Relaxed structures: R-3m MgAl2Se4(0001) on P63/mmc WSe2(0001)

3 cells of MgAl2Se4(0001) on 4 of WSe2(0001), with [1-100] along [11-20]; the film is strained by −1.7% and −1.7% in the plane and +1.6% along its normal. The learned potential PET-MAD placed the film on the substrate, for up to three pairs of terminations. DFT then relaxed up to 6 Å on each side of the interface, with the rest of the substrate held and the rest of the film rigid, and the same atoms of each slab alone.

The strained slab of R-3m MgAl2Se4(0001) alone (12 Al, 6 Mg and 24 Se atoms), relaxed in r2SCAN+rVV10:
42
Lattice="6.5986 0 0 -3.2993 5.7146 0 0 0 35.84" pbc="T T F"
Se 2.064 1.657 6.561
Se -1.23 3.564 6.558
Se 2.062 5.473 6.565
Al 4.263 1.663 7.647
Al 0.967 3.562 7.645
Al -2.334 5.465 7.643
Se 4.261 1.671 9.929
Se 0.962 3.576 9.927
Se -2.338 5.481 9.925
Mg 2.061 1.672 11.387
Mg -1.238 3.577 11.387
Mg 2.061 5.482 11.387
Se -0.139 1.671 12.846
Se 3.16 3.576 12.846
Se -0.139 5.481 12.846
Al -0.135 1.673 15.13
Al 3.164 3.578 15.13
Al -0.135 5.483 15.13
Se 2.064 1.674 16.214
Se -1.235 3.579 16.214
Se 2.064 5.484 16.214
Se -0.136 1.673 19.625
Se 3.163 3.578 19.625
Se -0.136 5.483 19.625
Al 2.063 1.673 20.709
Al -1.236 3.578 20.709
Al 2.063 5.483 20.709
Se 2.061 1.673 22.993
Se -1.238 3.578 22.993
Se 2.061 5.483 22.993
Mg -0.138 1.672 24.451
Mg 3.161 3.577 24.451
Mg -0.138 5.482 24.451
Se 4.26 1.669 25.899
Se 0.961 3.574 25.899
Se -2.338 5.478 25.899
Al 4.293 1.484 28.153
Al 0.993 3.389 28.153
Al -2.306 5.294 28.153
Se -0.109 1.51 29.259
Se 3.19 3.415 29.259
Se -0.109 5.32 29.259
